Relaxed structures: Fm-3m Ir2P(100) on Fm-3m MgO(100)

5 cells of Ir2P(100) on 9 of MgO(100), with [031] along [011]; the film is strained by +1.5% and +1.5% in the plane and −0.3% along its normal. The learned potential PET-MAD placed the film on the substrate, for up to three pairs of terminations. DFT then relaxed up to 6 Å on each side of the interface, with the rest of the substrate held and the rest of the film rigid, and the same atoms of each slab alone.

The strained slab of Fm-3m Ir2P(100) alone (50 Ir and 25 P atoms), relaxed in r2SCAN+rVV10:
75
Lattice="8.8772 0 0 0 8.8772 0 0 0 25.6" pbc="T T F"
Ir 2.655 0.864 6.747
Ir 2.367 7.142 6.725
Ir 6.358 1.436 6.774
Ir 4.181 2.97 6.752
Ir 1.448 3.158 6.758
Ir 6.583 4.092 6.761
Ir 7.299 7.83 6.776
Ir 4.752 8.14 6.754
Ir 0.065 0.93 6.902
Ir 4.394 5.564 6.897
P 8.144 2.846 7.932
P 6.308 6.207 8.013
P 2.736 4.54 8.064
P 4.537 1.087 8.163
P 0.953 8.149 8.16
Ir 2.742 0.171 9.436
Ir 0.957 3.669 9.407
Ir 7.2 4.574 9.408
Ir 1.901 6.324 9.352
Ir 8.083 7.243 9.361
Ir 5.413 8.122 9.421
Ir 0.078 1.035 9.522
Ir 6.339 1.921 9.451
Ir 3.658 2.845 9.454
Ir 4.543 5.489 9.515
P 7.186 0.127 10.81
P 1.868 1.931 10.828
P 5.448 3.697 10.822
P 0.107 5.475 10.776
P 3.65 7.256 10.811
Ir 2.768 0.143 12.176
Ir 0.105 1.03 12.176
Ir 6.319 1.918 12.176
Ir 3.656 2.806 12.176
Ir 0.993 3.693 12.176
Ir 7.207 4.581 12.176
Ir 4.544 5.469 12.176
Ir 1.881 6.357 12.176
Ir 8.095 7.244 12.176
Ir 5.431 8.132 12.176
P 4.544 1.03 13.555
P 8.095 2.806 13.555
P 2.768 4.581 13.555
P 6.319 6.357 13.555
P 0.993 8.132 13.555
Ir 2.769 0.141 14.919
Ir 0.106 1.029 14.919
Ir 6.32 1.917 14.919
Ir 3.657 2.805 14.919
Ir 0.994 3.692 14.919
Ir 7.208 4.58 14.919
Ir 4.545 5.468 14.919
Ir 1.882 6.356 14.919
Ir 8.096 7.243 14.919
Ir 5.433 8.131 14.919
P 7.209 0.142 16.283
P 1.883 1.917 16.283
P 5.434 3.693 16.283
P 0.108 5.468 16.283
P 3.658 7.244 16.283
Ir 2.773 0.14 17.671
Ir 0.109 1.027 17.671
Ir 6.324 1.915 17.671
Ir 3.66 2.803 17.671
Ir 0.998 3.691 17.671
Ir 7.211 4.578 17.671
Ir 4.549 5.466 17.671
Ir 1.885 6.354 17.671
Ir 8.1 7.242 17.671
Ir 5.436 8.129 17.671
P 4.547 1.027 18.88
P 8.098 2.802 18.88
P 2.771 4.577 18.88
P 6.322 6.353 18.88
P 0.996 8.128 18.88

The interface (50 Ir, 81 Mg, 81 O and 25 P atoms), relaxed in r2SCAN+rVV10:
237
Lattice="8.8772 0 0 0 8.8772 0 0 0 46.08" pbc="T T F"
O 1.477 1.479 7.137
O 4.436 1.479 7.137
O 7.396 1.479 7.137
O 1.477 4.438 7.137
O 4.436 4.438 7.137
O 7.396 4.438 7.137
O 1.477 7.397 7.137
O 4.436 7.397 7.137
O 7.396 7.397 7.137
Mg 2.956 0 7.153
Mg 5.915 0 7.153
Mg 8.875 0 7.153
Mg 2.956 2.959 7.153
Mg 5.915 2.959 7.153
Mg 8.875 2.959 7.153
Mg 2.956 5.918 7.153
Mg 5.915 5.918 7.153
Mg 8.875 5.918 7.153
Mg 1.477 1.479 9.241
Mg 4.436 1.479 9.241
Mg 7.395 1.479 9.241
Mg 1.477 4.439 9.241
Mg 4.436 4.439 9.241
Mg 7.395 4.439 9.241
Mg 1.477 7.397 9.241
Mg 4.436 7.397 9.241
Mg 7.395 7.397 9.241
O 2.956 -0.001 9.26
O 5.915 -0.001 9.26
O 8.874 -0.001 9.26
O 2.956 2.958 9.26
O 5.915 2.958 9.26
O 8.874 2.958 9.26
O 2.956 5.918 9.26
O 5.915 5.918 9.26
O 8.874 5.918 9.26
Mg 2.957 0 11.335
Mg 5.916 0 11.335
Mg 8.875 0 11.335
Mg 2.957 2.959 11.335
Mg 5.916 2.959 11.335
Mg 8.875 2.959 11.335
Mg 2.957 5.918 11.335
Mg 5.916 5.918 11.335
Mg 8.875 5.918 11.335
O 1.478 1.479 11.353
O 4.437 1.479 11.353
O 7.396 1.479 11.353
O 1.478 4.438 11.353
O 4.437 4.438 11.353
O 7.396 4.438 11.353
O 1.478 7.397 11.353
O 4.437 7.397 11.353
O 7.396 7.397 11.353
O 0 0 13.435
O 2.959 0 13.435
O 5.918 0 13.435
Mg 1.48 1.48 13.435
Mg 4.439 1.48 13.435
Mg 7.398 1.48 13.435
O 0 2.959 13.435
O 2.959 2.959 13.435
O 5.918 2.959 13.435
Mg 1.48 4.439 13.435
Mg 4.439 4.439 13.435
Mg 7.398 4.439 13.435
O 0 5.918 13.435
O 2.959 5.918 13.435
O 5.918 5.918 13.435
Mg 1.48 7.398 13.435
Mg 4.439 7.398 13.435
Mg 7.398 7.398 13.435
Mg 0 0 15.528
Mg 2.959 0 15.528
Mg 5.918 0 15.528
O 1.48 1.48 15.528
O 4.439 1.48 15.528
O 7.398 1.48 15.528
Mg 0 2.959 15.528
Mg 2.959 2.959 15.528
Mg 5.918 2.959 15.528
O 1.48 4.439 15.528
O 4.439 4.439 15.528
O 7.398 4.439 15.528
Mg 0 5.918 15.528
Mg 2.959 5.918 15.528
Mg 5.918 5.918 15.528
O 1.48 7.398 15.528
O 4.439 7.398 15.528
O 7.398 7.398 15.528
O 0 0 17.62
O 2.959 0 17.62
O 5.918 0 17.62
Mg 1.48 1.48 17.62
Mg 4.439 1.48 17.62
Mg 7.398 1.48 17.62
O 0 2.959 17.62
O 2.959 2.959 17.62
O 5.918 2.959 17.62
Mg 1.48 4.439 17.62
Mg 4.439 4.439 17.62
Mg 7.398 4.439 17.62
O 0 5.918 17.62
O 2.959 5.918 17.62
O 5.918 5.918 17.62
Mg 1.48 7.398 17.62
Mg 4.439 7.398 17.62
Mg 7.398 7.398 17.62
Mg 0.001 0 19.723
Mg 2.959 -0.001 19.724
Mg 5.918 0.001 19.723
O 1.479 1.479 19.725
O 4.44 1.479 19.726
O 7.398 1.479 19.726
Mg 2.959 2.959 19.723
Mg 5.919 2.959 19.724
Mg 8.876 2.959 19.724
O 1.478 4.44 19.726
O 4.44 4.44 19.726
O 7.398 4.44 19.726
Mg 0 5.918 19.723
Mg 2.959 5.919 19.724
Mg 5.918 5.918 19.723
O 1.478 7.398 19.726
O 4.44 7.398 19.726
O 7.398 7.398 19.724
O 2.959 0 21.826
Mg 1.481 1.48 21.826
Mg 4.439 1.481 21.828
Mg 7.398 1.481 21.833
O 0.001 2.96 21.827
O 2.958 2.959 21.823
O 5.919 2.96 21.826
Mg 1.48 4.439 21.827
Mg 4.438 4.439 21.828
Mg 7.397 4.439 21.834
O 2.959 5.919 21.827
O 5.924 5.925 21.834
O 8.872 5.924 21.835
Mg 1.48 7.398 21.834
Mg 4.439 7.399 21.832
Mg 7.398 7.399 21.819
O 5.924 8.873 21.833
O 8.873 8.873 21.834
Mg 0.014 0.012 23.93
Mg 5.906 0.017 23.929
O 1.48 1.487 23.94
O 4.433 1.479 23.935
O 7.402 1.474 23.944
Mg 2.963 2.96 23.919
Mg 5.923 2.962 23.928
Mg 8.87 2.959 23.928
O 1.485 4.438 23.94
O 4.438 4.434 23.934
O 7.395 4.447 23.944
Mg 0.012 5.908 23.932
Mg 2.958 5.924 23.929
Mg 5.905 5.906 23.931
O 1.474 7.396 23.946
O 4.447 7.403 23.943
Mg 2.962 8.871 23.927
O 7.398 7.4 24.009
P 7.423 7.56 26.747
P 2.11 0.46 26.775
P 5.65 2.245 26.778
P 0.324 4.001 26.775
P 3.865 5.785 26.777
Ir 6.533 0.449 27.947
Ir 8.318 5.792 27.943
Ir 5.658 6.668 27.946
Ir 0.315 8.452 27.944
Ir 3.872 1.347 27.971
Ir 1.21 2.237 27.967
Ir 7.427 3.121 27.978
Ir 4.764 4.01 27.973
Ir 2.1 4.902 27.97
Ir 2.986 7.564 27.977
P 8.312 1.336 29.358
P 2.984 3.123 29.365
P 6.544 4.912 29.358
P 1.198 6.679 29.357
P 4.774 8.445 29.358
Ir 6.539 0.464 30.738
Ir 3.875 1.347 30.745
Ir 1.21 2.236 30.745
Ir 7.425 3.124 30.744
Ir 4.764 4.011 30.746
Ir 2.1 4.901 30.745
Ir 8.313 5.785 30.738
Ir 5.648 6.676 30.739
Ir 2.987 7.563 30.744
Ir 0.326 8.449 30.737
P 2.099 0.461 32.12
P 5.65 2.236 32.12
P 0.324 4.012 32.12
P 3.875 5.787 32.12
P 7.426 7.563 32.12
Ir 6.538 0.461 33.498
Ir 3.875 1.348 33.498
Ir 1.212 2.236 33.498
Ir 7.426 3.124 33.498
Ir 4.763 4.012 33.498
Ir 2.099 4.899 33.498
Ir 8.313 5.787 33.498
Ir 5.65 6.675 33.498
Ir 2.987 7.563 33.498
Ir 0.324 8.45 33.498
P 8.314 1.35 34.864
P 2.988 3.125 34.864
P 6.539 4.901 34.864
P 1.212 6.676 34.864
P 4.763 8.452 34.864
Ir 6.539 0.461 36.224
Ir 3.877 1.349 36.224
Ir 1.212 2.236 36.224
Ir 7.428 3.125 36.224
Ir 4.763 4.012 36.224
Ir 2.101 4.9 36.224
Ir 8.314 5.787 36.224
Ir 5.652 6.676 36.224
Ir 2.988 7.563 36.224
Ir 0.326 8.451 36.224
P 2.108 0.463 37.653
P 5.659 2.238 37.653
P 0.332 4.013 37.653
P 3.883 5.789 37.653
P 7.434 7.564 37.653
Ir 6.558 0.461 38.883
Ir 3.89 1.343 38.883
Ir 1.232 2.237 38.883
Ir 7.44 3.119 38.883
Ir 4.783 4.012 38.883
Ir 2.114 4.894 38.883
Ir 8.334 5.788 38.883
Ir 5.665 6.67 38.883
Ir 3.007 7.563 38.883
Ir 0.339 8.445 38.883

The strained slab of Fm-3m Ir2P(100) alone (50 Ir and 25 P atoms), relaxed in r2SCAN+rVV10:
75
Lattice="8.8772 0 0 0 8.8772 0 0 0 25.6" pbc="T T F"
P 2.099 0.467 6.737
P 5.65 2.242 6.737
P 0.323 4.018 6.737
P 3.874 5.793 6.737
P 7.425 7.568 6.737
Ir 6.537 0.467 7.929
Ir 3.874 1.355 7.928
Ir 1.211 2.242 7.929
Ir 7.425 3.13 7.928
Ir 4.762 4.018 7.929
Ir 2.099 4.905 7.928
Ir 8.313 5.793 7.929
Ir 5.65 6.681 7.929
Ir 2.986 7.568 7.929
Ir 0.323 8.456 7.928
P 8.312 1.355 9.323
P 2.986 3.131 9.323
P 6.537 4.906 9.323
P 1.211 6.682 9.323
P 4.761 8.457 9.323
Ir 6.537 0.469 10.707
Ir 3.874 1.356 10.707
Ir 1.21 2.244 10.707
Ir 7.424 3.132 10.707
Ir 4.761 4.019 10.707
Ir 2.098 4.907 10.707
Ir 8.312 5.795 10.707
Ir 5.649 6.683 10.707
Ir 2.986 7.57 10.707
Ir 0.323 8.458 10.707
P 2.098 0.469 12.085
P 5.649 2.244 12.085
P 0.322 4.02 12.085
P 3.873 5.795 12.085
P 7.424 7.571 12.085
Ir 6.536 0.469 13.464
Ir 3.873 1.357 13.464
Ir 1.21 2.244 13.464
Ir 7.424 3.132 13.464
Ir 4.761 4.02 13.464
Ir 2.098 4.908 13.464
Ir 8.312 5.795 13.464
Ir 5.649 6.683 13.464
Ir 2.986 7.571 13.464
Ir 0.322 8.458 13.464
P 8.313 1.358 14.829
P 2.986 3.134 14.829
P 6.537 4.909 14.829
P 1.211 6.684 14.829
P 4.762 8.46 14.829
Ir 6.537 0.469 16.19
Ir 3.875 1.357 16.189
Ir 1.211 2.245 16.19
Ir 7.426 3.133 16.189
Ir 4.762 4.02 16.19
Ir 2.1 4.908 16.189
Ir 8.313 5.795 16.19
Ir 5.651 6.684 16.189
Ir 2.987 7.571 16.19
Ir 0.325 8.459 16.189
P 2.106 0.471 17.619
P 5.657 2.246 17.619
P 0.331 4.022 17.619
P 3.882 5.797 17.619
P 7.433 7.573 17.619
Ir 6.557 0.47 18.849
Ir 3.888 1.352 18.848
Ir 1.23 2.245 18.849
Ir 7.439 3.127 18.848
Ir 4.781 4.021 18.849
Ir 2.113 4.902 18.848
Ir 8.332 5.796 18.849
Ir 5.664 6.678 18.848
Ir 3.006 7.571 18.849
Ir 0.337 8.453 18.848
